Relaxed structures from a DFT study of a Si dangling bond (backed by two Ge and one Si) near the interface of HfO2/SiO2 on Si0.75Ge0.25(001) strained to Si

They can include metastable forms and reference structures, such as a clean host or a free molecule. Learned potentials proposed many of the starting structures, and made any amorphous part.

A reaction's end (FGe22H5Hf33O131Si100), relaxed in r2SCAN:
292
Lattice="10.8885 0 0 0 10.8885 0 1.0626 -0.3853 38.1647" pbc="T T T"
O 2.873 2.709 0.074
O 8.372 8.081 0.111
Si 4.064 3.821 0.24
Si 9.513 9.249 0.22
Si 1.607 1.712 0.329
Si 2.021 7.028 0.288
Si 4.131 9.337 0.299
Si 7.287 6.92 0.426
Si 7.661 1.877 0.487
Si 9.459 3.656 0.618
Ge 2.879 0.019 1.53
Si 0.287 8.121 1.517
Si 8.525 0.027 1.624
Si 5.752 2.753 1.597
Si 3.069 5.454 1.642
Ge 5.638 8.108 1.637
Ge 8.391 5.366 1.849
Ge 0.172 2.585 1.945
Si 4.349 1.352 2.929
Si 9.867 6.802 3.024
Si 1.571 9.496 2.983
Ge 7.058 9.57 2.973
Ge 1.619 4.149 3.056
Si 4.36 6.743 3.111
Si 6.951 4.051 3.168
Si 9.765 1.175 3.253
Si 5.647 0.003 4.373
Ge 3.012 2.7 4.397
Si 2.955 8.158 4.376
Ge 8.447 8.155 4.391
Si 8.378 2.665 4.46
Si 5.684 5.434 4.537
Si 0.249 5.468 4.463
Si 0.301 10.77 4.522
Si 1.632 1.333 5.818
Si 7.007 1.32 5.778
Si 4.316 4.066 5.83
Si 9.771 4.059 5.8
Si 1.615 6.814 5.779
Si 7.077 6.802 5.838
Si 4.322 9.512 5.777
Si 9.789 9.473 5.839
Si 3.002 0.003 7.181
Ge 8.396 -0.028 7.17
Si 0.251 2.698 7.176
Ge 5.659 2.673 7.181
Ge 2.95 5.444 7.188
Si 8.443 5.437 7.187
Ge 0.226 8.091 7.211
Si 5.694 8.164 7.182
Si 4.324 1.332 8.609
Si 9.775 1.343 8.551
Si 1.578 4.071 8.57
Ge 7.04 4.085 8.565
Si 4.355 6.79 8.567
Si 9.756 6.753 8.628
Ge 1.607 9.532 8.565
Si 7.043 9.502 8.585
Si 11.072 -0.032 9.931
Si 2.98 2.758 9.922
Si 5.723 -0.006 9.955
Ge 8.397 2.671 9.975
Si 5.668 5.435 9.964
Si 11.128 5.407 9.976
Ge 2.998 8.143 9.978
Si 8.394 8.148 9.964
Si 1.584 1.363 11.156
Si 9.734 4.079 11.314
Si 1.592 6.774 11.346
Si 7.017 6.797 11.31
Si 4.404 9.533 11.31
Si 7.032 1.313 11.415
Si 4.341 4.081 11.376
Si 9.727 9.512 11.372
Ge 2.989 0.076 12.533
Ge 11.085 2.623 12.57
Ge 8.363 5.444 12.717
Si 3.005 5.502 12.721
Si 11.126 8.148 12.702
Si 8.365 -0.055 12.816
Si 5.69 2.7 12.783
Ge 5.71 8.16 12.765
Ge 1.588 4.043 13.903
Si 1.67 9.567 13.898
Si 4.315 1.303 14.102
Si 9.79 1.289 14.089
Si 9.77 6.82 14.1
Si 7.007 4.076 14.183
Si 4.258 6.887 14.2
Ge 7.056 9.494 14.365
Si 0.567 0.148 15.319
Si 2.662 2.475 15.25
Si 8.734 2.942 15.341
Si 10.945 5.182 15.254
Si 3.28 8.742 15.38
Si 5.079 10.387 15.425
Si 5.858 5.736 15.46
Si 8.271 7.807 15.638
O 1.594 1.344 15.764
O 9.845 4.07 15.823
O 7.087 6.719 15.91
H 0.828 5.79 16.359
O 3.078 3.286 16.594
O 8.19 2.172 16.68
O 11.203 10.217 16.724
H 5.324 -0.073 16.833
O 5.109 5.401 16.872
O 2.494 8.625 16.852
O 8.916 8.067 17.132
Si 1.289 9.338 17.7
O 6.487 3.558 18.04
Si 2.6 3.364 18.136
Si 7.862 2.711 18.169
O 10.035 5.892 18.162
O 1.075 3.958 18.251
Si 5.315 4.647 18.277
Si 9.796 7.482 18.37
O 11.233 8.224 18.4
O 9.23 3.452 18.673
O 2.689 1.885 18.756
O 3.833 4.205 18.806
Si 10.508 4.476 18.817
O 1.964 10.247 18.858
O 7.428 1.506 19.131
O 5.944 5.578 19.446
Si 2.06 0.745 19.694
O 9.004 7.726 19.794
O 11.445 1.27 20.045
O 6.65 10.075 20.143
Si 7.516 0.549 20.415
O 10.726 4.737 20.388
O 9.113 0.262 20.596
O 2.914 0.568 21.049
Si 6.37 5.196 20.962
Si 10.376 1.038 21.209
O 7.814 4.542 21.241
Si 9.186 7.995 21.385
Hf 5.978 8.808 21.474
O 5.264 4.166 21.591
O 6.361 6.67 21.664
O 10.348 8.968 21.743
O 7.062 1.215 21.807
O 3.23 5.767 21.817
Hf 9.701 4.47 21.985
O 4.123 8.242 22.029
O 10.013 2.423 22.052
O 9.314 6.588 22.245
O 7.841 8.573 22.207
O 2.831 3.149 22.321
Si 3.867 4.374 22.344
O 1.525 7.705 22.308
O 11.03 0.291 22.494
Si 2.991 7.196 22.521
O 5.372 10.288 22.735
Hf 3.128 1.045 22.954
O 11.271 4.824 23.301
Hf 0.673 9.247 23.281
Hf 7.562 6.647 23.483
O 2.564 9.962 23.453
Hf 6.557 0.861 23.694
O 4.885 1.974 23.741
O 1.567 1.826 23.892
O 3.816 4.611 24.002
O 6.446 5.02 23.969
Hf 10.411 1.551 24.111
O 8.837 4.876 24.106
O 8.385 1.998 24.159
O 3.325 7.22 24.198
O 5.857 7.631 24.184
Hf 1.823 3.84 24.329
Hf 4.416 9.206 24.282
O 11.438 7.844 24.816
Hf 10.407 6.049 24.88
O 8.704 7.471 24.935
O 10.603 10.612 24.885
Hf 5.014 5.939 25.128
O 6.193 10.161 25.051
O 3.692 0.357 25.211
Hf 7.48 3.622 25.162
O 10.973 3.085 25.409
O 1.354 5.496 25.62
O 6.559 1.686 25.705
Hf 4.52 2.216 25.878
O 2.693 3.024 26.054
O 5.564 4.029 26.08
Hf 2.131 7.334 26.161
O 3.689 8.79 26.184
O 6.669 6.292 26.467
O 3.737 6.042 26.655
O 8.568 9.788 26.674
O 9.758 6.012 26.751
Hf 6.786 -0.224 26.915
Hf 8.266 7.607 26.927
Hf 10.49 10.432 26.939
O 1.423 0.788 26.986
O 1.255 9.136 27.02
O 7.967 3.778 27.057
Hf 2.989 10.491 27.055
O 9.891 1.466 27.185
Hf 0.91 2.728 27.306
O 4.665 0.904 27.508
O 6.458 8.834 27.71
Hf 6.478 4.936 28.033
O 1.92 6.925 28.223
O 9.947 7.97 28.156
O 10.364 3.93 28.339
O 7.239 1.15 28.351
Hf 8.848 2.517 28.525
O 2.209 3.82 28.461
O 4.873 3.68 28.594
Hf 3.353 5.495 28.638
O 7.991 6.195 28.684
Hf 9.923 5.873 28.884
O 5.199 6.408 28.996
O 2.734 9.748 29.023
O 10.59 10.354 29.023
Hf 11.691 8.532 29.127
Hf 5.571 1.902 29.357
O 0.908 1.877 29.478
Hf 5.732 8.351 29.54
O 7.26 3.484 29.555
O 5.38 10.5 29.819
O 3.704 1.518 30.048
Hf 2.341 2.984 30.327
O 11.029 6.955 30.255
O 9.259 1.908 30.417
O 2.91 5.126 30.528
O 7.361 8.232 30.502
Hf 10.864 0.513 30.73
Hf 3.572 10.384 30.676
O 9.478 4.707 30.825
O 4.355 8.489 31.038
O 0.868 9.374 31.039
O 5.792 2.558 31.391
Hf 7.885 3.254 31.545
O 1.901 0.878 31.75
O 1.019 3.72 31.726
Si 10.533 4.517 32.021
Si 7.664 8.404 32.079
O 3.438 3.384 32.24
O 7.057 4.93 32.304
Hf 11.11 7.876 32.282
O 9.833 0.092 32.414
O 2.329 7.226 32.383
O 9.115 7.828 32.371
O 7.415 9.94 32.483
Hf 2.458 5.195 32.588
O 7.73 1.68 32.718
Si 4.781 2.619 32.675
O 11.179 5.809 32.731
O 6.426 7.597 32.857
O 3.149 9.86 32.859
O 4.217 1.127 33.033
Si 8.361 0.246 33.061
Si 2.694 0.504 33.145
O 9.731 3.512 33.06
O 4.647 5.955 33.08
Hf 3.975 7.972 33.098
Si 6.289 5.964 33.242
O 5.39 3.319 34.018
O 11.172 8.701 34.092
O 1.867 0.833 34.459
O 2.362 5.194 34.552
O 8.232 0.105 34.691
Si 9.88 3.46 34.735
O 7.016 5.97 34.712
O 3.302 7.626 34.946
O 9.524 5.032 35.026
O 8.61 2.613 35.224
O 11.392 2.908 35.186
O 9.173 7.561 35.408
O 3.419 2.58 35.493
Si 5.055 2.794 35.545
Si 8.419 6.139 35.507
Si 10.717 8.143 35.526
Si 1.878 2.008 35.594
Si 2.364 6.439 35.581
Si 7.76 1.294 35.681
O 6.13 1.548 35.684
O 11.712 6.906 35.881
O 5.429 3.781 36.795
O 10.835 9.198 36.783
H 10.433 4.651 36.919
O 2.835 5.89 37.032
O 1.803 1.308 37.061
O 8.041 5.841 37.091
O 8.234 0.935 37.17
O 9.81 3.943 37.164
H 8.926 4.382 37.227
H 5.857 9.517 37.257
F 11.884 3.947 37.998
O 4.076 7.859 37.988

A reaction's end (FGe22H5Hf33O131Si100), relaxed in r2SCAN:
292
Lattice="10.8885 0 0 0 10.8885 0 1.0626 -0.3853 38.1647" pbc="T T T"
O 2.781 2.804 0.083
O 8.338 8.091 0.138
Si 4.015 3.869 0.235
Si 9.477 9.258 0.221
Si 1.545 1.772 0.327
Si 2.03 7.099 0.28
Si 4.085 9.449 0.33
Si 7.208 6.961 0.418
Si 7.441 1.769 0.521
F 0.335 5.436 0.548
Si 9.059 3.543 0.662
Si 0.272 8.169 1.512
Ge 2.802 0.095 1.572
Si 5.628 2.765 1.635
Ge 5.588 8.181 1.641
Si 8.485 0.027 1.656
Si 3.071 5.532 1.651
Ge 10.933 2.719 1.842
Ge 8.247 5.405 1.846
Si 4.265 1.384 2.985
Ge 1.567 4.207 3.018
Si 9.816 6.815 2.984
Si 1.509 9.545 2.999
Ge 7.013 9.593 3.005
Si 4.34 6.803 3.13
Si 9.733 1.254 3.218
Si 6.861 4.069 3.191
Si 5.597 0.032 4.395
Ge 2.918 2.746 4.405
Si 0.196 5.504 4.446
Si 2.905 8.202 4.381
Ge 8.406 8.158 4.387
Si 8.323 2.699 4.46
Si 0.243 10.834 4.516
Si 5.623 5.471 4.564
Si 1.571 1.371 5.837
Si 6.955 1.357 5.785
Si 4.237 4.108 5.836
Si 9.722 4.095 5.794
Si 1.556 6.852 5.77
Si 4.271 9.543 5.792
Si 9.729 9.516 5.821
Si 7.035 6.827 5.852
Si 2.952 0.039 7.19
Ge 8.34 0.002 7.171
Ge 5.599 2.714 7.176
Si 11.08 2.735 7.185
Ge 2.884 5.488 7.196
Si 8.401 5.467 7.195
Ge 11.062 8.138 7.199
Si 5.645 8.192 7.189
Si 4.278 1.367 8.612
Si 9.722 1.372 8.553
Si 1.524 4.106 8.577
Ge 6.99 4.116 8.566
Si 4.304 6.82 8.571
Si 9.714 6.792 8.625
Si 6.994 9.531 8.589
Ge 1.559 9.562 8.567
Si 11.024 0 9.932
Si 2.934 2.792 9.923
Si 5.677 0.025 9.958
Ge 8.346 2.699 9.977
Si 11.081 5.444 9.98
Si 5.621 5.466 9.966
Ge 2.951 8.174 9.982
Si 8.35 8.179 9.965
Si 1.54 1.393 11.155
Si 9.688 4.11 11.313
Si 6.973 6.826 11.31
Si 4.36 9.56 11.313
Si 6.989 1.34 11.42
Si 4.297 4.11 11.378
Si 1.55 6.804 11.351
Si 9.683 9.541 11.374
Ge 2.945 0.105 12.531
Ge 11.045 2.654 12.569
Si 2.965 5.529 12.725
Ge 8.32 5.472 12.717
Si 11.084 8.178 12.704
Si 8.324 -0.028 12.821
Si 5.648 2.728 12.784
Ge 5.671 8.188 12.77
Ge 1.552 4.067 13.906
Si 1.633 9.593 13.898
Si 4.276 1.325 14.099
Si 9.758 1.313 14.088
Si 9.732 6.845 14.099
Si 6.972 4.098 14.182
Si 4.225 6.906 14.204
Ge 7.022 9.52 14.372
Si 0.535 0.172 15.323
Si 2.63 2.497 15.25
Si 8.701 2.965 15.338
Si 10.908 5.208 15.253
Si 3.246 8.762 15.373
Si 5.041 10.411 15.425
Si 5.827 5.754 15.465
Si 8.24 7.828 15.643
O 1.557 1.372 15.77
O 9.807 4.097 15.822
O 7.051 6.744 15.912
H 0.791 5.818 16.357
O 3.065 3.301 16.592
O 8.163 2.188 16.674
O 11.175 10.238 16.729
H 5.277 -0.046 16.833
O 2.46 8.634 16.842
O 5.097 5.404 16.883
O 8.89 8.072 17.138
Si 1.263 9.351 17.697
Si 2.589 3.372 18.134
O 6.466 3.55 18.063
Si 7.849 2.712 18.172
O 1.061 3.962 18.241
O 10.021 5.898 18.168
Si 5.303 4.65 18.287
Si 9.777 7.488 18.372
O 11.209 8.238 18.399
O 9.219 3.456 18.669
O 2.684 1.892 18.752
O 3.818 4.214 18.811
Si 10.496 4.479 18.814
O 1.954 10.252 18.851
O 7.437 1.494 19.126
O 5.939 5.581 19.452
Si 2.062 0.748 19.688
O 8.991 7.726 19.8
O 0.561 1.273 20.05
O 6.663 10.062 20.14
Si 7.526 0.538 20.411
O 10.727 4.729 20.384
O 9.123 0.25 20.595
O 2.923 0.56 21.038
Si 6.383 5.185 20.961
Si 10.384 1.026 21.212
O 7.828 4.527 21.231
Si 9.192 7.984 21.391
Hf 5.995 8.792 21.47
O 5.282 4.149 21.589
O 6.381 6.655 21.67
O 10.363 8.948 21.745
O 7.072 1.204 21.803
O 3.247 5.748 21.816
Hf 9.711 4.455 21.985
O 4.143 8.222 22.037
O 10.024 2.409 22.058
O 9.321 6.574 22.244
O 7.852 8.566 22.219
O 2.849 3.131 22.319
Si 3.885 4.355 22.342
O 1.544 7.687 22.306
O 11.038 0.273 22.493
Si 3.008 7.176 22.523
O 5.384 10.271 22.731
Hf 3.147 1.024 22.945
O 11.289 4.806 23.299
Hf 0.69 9.227 23.28
O 2.581 9.945 23.447
Hf 7.578 6.629 23.49
Hf 6.575 0.84 23.69
O 4.902 1.952 23.739
O 1.588 1.803 23.888
O 3.836 4.59 24
O 6.465 4.998 23.966
Hf 10.432 1.529 24.113
O 8.856 4.856 24.107
O 8.405 1.972 24.16
O 3.342 7.197 24.199
O 5.875 7.608 24.194
Hf 1.843 3.818 24.323
Hf 4.434 9.184 24.279
O 11.462 7.821 24.815
Hf 10.43 6.026 24.88
O 8.732 7.45 24.936
O 10.632 10.591 24.887
O 6.218 10.137 25.044
Hf 5.034 5.913 25.131
O 3.714 0.329 25.209
Hf 7.501 3.598 25.16
O 10.997 3.065 25.409
O 1.378 5.471 25.618
O 6.578 1.66 25.701
Hf 4.54 2.191 25.874
O 2.715 3.002 26.05
O 5.587 4.003 26.078
Hf 2.153 7.307 26.163
O 3.713 8.762 26.183
O 6.702 6.259 26.462
O 3.759 6.013 26.659
O 8.6 9.764 26.672
O 9.789 5.988 26.754
Hf 6.815 -0.253 26.907
Hf 8.297 7.579 26.927
Hf 10.519 10.409 26.942
O 1.452 0.765 26.995
O 1.278 9.109 27.021
O 7.998 3.746 27.052
Hf 3.015 10.464 27.052
O 9.923 1.444 27.183
Hf 0.937 2.705 27.304
O 4.69 0.878 27.503
O 6.497 8.797 27.692
Hf 6.508 4.904 28.029
O 1.942 6.892 28.225
O 9.971 7.939 28.168
O 7.269 1.125 28.338
O 10.391 3.905 28.343
Hf 8.879 2.488 28.525
O 2.239 3.779 28.47
O 4.903 3.651 28.589
Hf 3.376 5.459 28.642
O 8.018 6.166 28.686
Hf 9.951 5.847 28.893
O 5.228 6.368 28.989
O 2.756 9.719 29.016
O 10.615 10.327 29.026
Hf 0.827 8.503 29.131
Hf 5.602 1.877 29.345
O 0.923 1.852 29.495
O 7.291 3.455 29.547
Hf 5.784 8.303 29.521
O 5.425 10.464 29.793
O 3.735 1.493 30.043
Hf 2.358 2.95 30.346
O 11.063 6.925 30.265
O 9.275 1.875 30.424
O 2.924 5.088 30.532
O 7.397 8.182 30.51
Hf 3.625 10.352 30.649
Hf 10.897 0.479 30.739
O 9.52 4.674 30.845
O 4.403 8.442 30.995
O 0.896 9.352 31.042
O 5.838 2.511 31.385
Hf 7.917 3.222 31.538
O 1.941 0.853 31.756
O 1.036 3.685 31.769
Si 10.558 4.504 32.057
Si 7.712 8.386 32.08
O 3.477 3.355 32.236
O 7.084 4.915 32.226
Hf 11.163 7.855 32.295
O 9.871 0.086 32.433
O 2.385 7.188 32.376
O 9.17 7.831 32.368
O 7.453 9.934 32.446
Hf 2.491 5.164 32.602
Si 4.822 2.591 32.666
O 7.783 1.682 32.772
O 11.211 5.792 32.769
O 3.228 9.819 32.794
O 6.497 7.573 32.891
O 4.27 1.099 33.027
Si 8.392 0.226 33.067
Si 2.76 0.448 33.127
O 9.713 3.567 33.132
O 4.725 5.923 33.079
Hf 4.062 7.93 33.054
Si 6.37 5.922 33.231
O 5.431 3.311 34
O 11.217 8.679 34.1
O 1.965 0.694 34.476
O 2.45 5.219 34.56
O 8.24 0.033 34.69
O 7.178 5.831 34.654
Si 9.975 3.364 34.773
O 3.41 7.663 34.907
O 11.511 2.816 35.031
O 8.791 2.467 35.37
O 9.636 4.857 35.355
O 9.287 7.42 35.397
Si 1.943 1.925 35.545
O 3.472 2.521 35.46
Si 5.099 2.78 35.526
Si 10.781 8.106 35.538
O 6.183 1.548 35.648
Si 8.49 6.03 35.593
Si 2.493 6.481 35.572
Si 7.791 1.213 35.698
O 11.856 6.953 35.918
O 5.432 3.758 36.788
O 10.805 9.184 36.781
H 10.265 4.411 36.893
O 1.803 1.304 37.035
O 3.032 5.951 36.994
O 7.947 5.9 37.118
O 8.118 0.775 37.208
H 5.826 9.661 37.313
O 10.804 3.772 37.397
H 11.785 4.572 37.996
O 4.039 7.982 37.996

A reaction's end (FGe22H5Hf33O131Si100), relaxed in r2SCAN:
292
Lattice="10.8885 0 0 0 10.8885 0 1.0626 -0.3853 38.1647" pbc="T T T"
O 2.765 2.779 0.087
O 8.16 8.257 0.137
Si 3.991 3.851 0.24
Si 9.423 9.277 0.221
Si 1.534 1.741 0.32
Si 1.972 7.085 0.303
Si 4.051 9.412 0.339
Si 7.189 6.982 0.379
Si 7.373 1.712 0.575
Si 9.002 3.435 0.702
Si 0.189 8.117 1.512
Ge 2.762 0.06 1.573
Si 3.01 5.499 1.646
Ge 5.546 8.133 1.644
Si 8.452 0.004 1.699
Si 5.574 2.742 1.655
Ge 10.921 2.698 1.831
Ge 8.233 5.391 1.765
Si 4.212 1.357 2.991
Ge 1.512 4.196 3.023
Si 9.759 6.771 2.988
Si 1.449 9.512 2.988
Ge 6.965 9.554 3.011
Si 4.276 6.785 3.13
Si 9.704 1.255 3.232
Si 6.843 4.072 3.16
Si 5.558 0.011 4.395
Ge 2.871 2.726 4.405
Ge 8.358 8.126 4.392
Si 2.853 8.188 4.382
Si 8.285 2.699 4.456
Si 0.149 5.487 4.458
Si 5.584 5.451 4.545
Si 0.204 10.813 4.516
Si 6.92 1.343 5.776
Si 1.529 1.351 5.839
Si 4.204 4.088 5.825
Si 9.681 4.078 5.805
Si 1.517 6.836 5.775
Si 4.229 9.526 5.791
Si 9.688 9.491 5.816
Si 6.987 6.802 5.853
Si 2.916 0.025 7.191
Ge 8.305 -0.014 7.163
Ge 5.564 2.696 7.171
Si 11.042 2.717 7.189
Ge 2.853 5.47 7.191
Si 8.359 5.451 7.2
Ge 11.023 8.123 7.201
Si 5.605 8.176 7.188
Si 4.245 1.352 8.611
Si 9.685 1.353 8.552
Si 1.493 4.09 8.574
Ge 6.953 4.097 8.567
Si 4.269 6.804 8.571
Si 9.676 6.778 8.627
Ge 1.524 9.548 8.567
Si 6.959 9.517 8.585
Si 10.992 -0.014 9.932
Si 2.903 2.779 9.922
Si 5.646 0.012 9.957
Ge 8.313 2.683 9.976
Si 11.05 5.431 9.978
Si 5.588 5.452 9.966
Ge 2.919 8.161 9.98
Si 8.316 8.169 9.965
Si 1.51 1.379 11.152
Si 9.659 4.095 11.31
Si 6.942 6.813 11.309
Si 4.33 9.546 11.312
Si 6.959 1.326 11.421
Si 4.267 4.098 11.378
Si 1.52 6.792 11.35
Si 9.653 9.529 11.374
Ge 2.917 0.093 12.529
Ge 11.019 2.643 12.567
Si 2.939 5.52 12.723
Ge 8.293 5.461 12.714
Si 11.057 8.17 12.702
Si 8.298 -0.038 12.822
Si 5.621 2.717 12.783
Ge 5.644 8.177 12.77
Ge 1.528 4.056 13.903
Si 1.607 9.583 13.9
Si 4.25 1.314 14.095
Si 9.734 1.303 14.088
Si 9.707 6.835 14.094
Si 6.947 4.087 14.181
Si 4.201 6.894 14.206
Ge 6.998 9.508 14.372
Si 2.611 2.49 15.249
Si 10.886 5.201 15.248
Si 0.514 0.167 15.327
Si 8.68 2.958 15.335
Si 3.225 8.753 15.371
Si 5.018 10.402 15.421
Si 5.808 5.745 15.466
Si 8.222 7.819 15.643
O 1.536 1.369 15.77
O 9.784 4.092 15.817
O 7.033 6.735 15.909
H 0.77 5.813 16.349
O 3.057 3.297 16.586
O 8.149 2.184 16.674
O 11.161 10.236 16.735
H 5.252 -0.053 16.829
O 2.445 8.631 16.843
O 5.086 5.398 16.887
O 8.877 8.061 17.136
Si 1.252 9.35 17.701
Si 2.586 3.367 18.131
O 6.464 3.551 18.07
Si 7.846 2.711 18.173
O 1.059 3.958 18.236
O 10.015 5.893 18.168
Si 5.298 4.649 18.293
Si 9.767 7.482 18.372
O 11.198 8.235 18.4
O 2.685 1.884 18.742
O 9.22 3.451 18.665
O 3.814 4.207 18.812
Si 10.496 4.475 18.812
O 1.946 10.249 18.854
O 7.438 1.491 19.125
O 5.936 5.584 19.455
Si 2.064 0.746 19.688
O 8.986 7.725 19.801
O 0.568 1.28 20.052
O 6.674 10.062 20.141
Si 7.535 0.539 20.411
O 10.734 4.727 20.381
O 9.132 0.254 20.592
O 2.93 0.563 21.036
Si 6.396 5.19 20.961
Si 10.39 1.031 21.214
O 7.841 4.532 21.225
Si 9.203 7.988 21.39
Hf 6.01 8.795 21.474
O 5.298 4.152 21.592
O 6.398 6.66 21.669
O 10.38 8.948 21.733
O 7.084 1.208 21.802
O 3.264 5.753 21.817
Hf 9.723 4.46 21.987
O 4.157 8.227 22.036
O 10.034 2.414 22.059
O 9.334 6.578 22.244
O 7.868 8.572 22.223
O 2.865 3.136 22.32
Si 3.902 4.36 22.345
O 1.559 7.691 22.305
O 11.042 0.275 22.494
Si 3.023 7.18 22.523
O 5.396 10.279 22.73
Hf 3.163 1.027 22.942
O 11.304 4.81 23.297
Hf 0.702 9.231 23.276
O 2.593 9.95 23.446
Hf 7.595 6.636 23.493
Hf 6.59 0.847 23.689
O 4.918 1.96 23.737
O 1.602 1.806 23.884
O 3.853 4.596 24.003
O 6.482 5.004 23.967
Hf 10.447 1.535 24.115
O 8.872 4.862 24.108
O 8.421 1.979 24.16
O 3.359 7.203 24.199
O 5.891 7.615 24.193
Hf 1.858 3.823 24.321
Hf 4.449 9.191 24.278
O 11.477 7.826 24.812
Hf 10.447 6.03 24.882
O 8.75 7.455 24.938
O 10.65 10.597 24.888
O 6.236 10.144 25.041
Hf 5.053 5.919 25.133
O 3.732 0.335 25.203
Hf 7.517 3.605 25.161
O 11.016 3.072 25.409
O 1.397 5.478 25.615
O 6.595 1.668 25.699
Hf 4.557 2.199 25.87
O 2.732 3.009 26.049
O 5.603 4.009 26.081
Hf 2.17 7.315 26.159
O 3.73 8.77 26.181
O 6.723 6.266 26.465
O 3.777 6.023 26.658
O 8.62 9.772 26.675
O 9.811 5.997 26.758
Hf 6.835 -0.242 26.904
Hf 8.32 7.585 26.929
Hf 10.538 10.419 26.942
O 1.472 0.775 26.995
O 1.296 9.119 27.016
Hf 3.035 10.474 27.048
O 8.017 3.755 27.051
O 9.944 1.453 27.179
Hf 0.961 2.716 27.306
O 4.708 0.888 27.499
O 6.512 8.809 27.686
Hf 6.533 4.914 28.037
O 1.963 6.903 28.221
O 9.993 7.947 28.172
O 7.289 1.135 28.337
O 10.413 3.915 28.344
Hf 8.899 2.498 28.522
O 2.263 3.796 28.47
O 4.926 3.668 28.602
Hf 3.402 5.476 28.641
O 8.044 6.174 28.692
Hf 9.977 5.856 28.901
O 5.253 6.385 28.988
O 2.782 9.727 29.009
O 10.64 10.338 29.026
Hf 0.853 8.515 29.125
Hf 5.626 1.887 29.352
O 0.953 1.867 29.495
O 7.321 3.467 29.549
Hf 5.807 8.322 29.517
O 5.443 10.479 29.795
O 3.758 1.506 30.042
Hf 2.386 2.969 30.345
O 11.096 6.94 30.266
O 9.305 1.885 30.418
O 2.941 5.119 30.532
O 7.429 8.219 30.494
Hf 3.639 10.364 30.648
Hf 10.926 0.493 30.737
O 9.565 4.681 30.859
O 4.423 8.453 30.991
O 0.937 9.362 31.035
O 5.871 2.515 31.387
Hf 7.96 3.23 31.542
O 1.975 0.854 31.75
O 1.076 3.695 31.782
Si 10.596 4.509 32.081
Si 7.75 8.402 32.066
O 3.518 3.376 32.222
O 7.115 4.923 32.205
O 9.202 7.827 32.344
Hf 11.196 7.871 32.286
O 9.901 0.108 32.426
O 2.421 7.218 32.424
O 7.494 9.942 32.457
Hf 2.532 5.184 32.598
Si 4.854 2.605 32.667
O 7.809 1.692 32.771
O 11.259 5.808 32.771
O 3.269 9.831 32.804
O 6.526 7.587 32.864
O 4.293 1.118 33.035
O 4.766 5.934 33.05
Hf 4.128 7.947 33.047
Si 8.428 0.242 33.074
Si 2.788 0.458 33.128
O 9.756 3.575 33.154
Si 6.414 5.933 33.214
O 5.452 3.323 34.007
O 11.184 8.81 34.048
O 1.972 0.711 34.462
O 2.529 5.234 34.562
O 7.237 5.856 34.621
O 8.276 0.052 34.699
Si 10 3.404 34.82
O 3.574 7.65 34.941
O 11.547 2.855 35.063
O 9.684 4.899 35.346
O 8.79 2.496 35.352
O 9.341 7.447 35.383
Si 1.96 1.93 35.545
O 3.491 2.516 35.465
Si 5.116 2.782 35.528
Si 2.583 6.508 35.547
Si 10.794 8.205 35.478
Si 8.544 6.048 35.583
Si 7.818 1.236 35.703
O 6.205 1.558 35.657
O 1.071 7.1 35.763
O 5.422 3.758 36.803
O 10.815 9.198 36.789
O 1.816 1.275 37.022
O 2.906 5.927 37.029
O 7.916 5.96 37.077
H 11.421 6.311 37.106
O 8.142 0.789 37.214
F 10.545 3.267 37.316
H 5.779 9.616 37.311
H 11.028 4.904 37.436
O 11.057 5.779 37.837
O 3.99 7.948 38.012
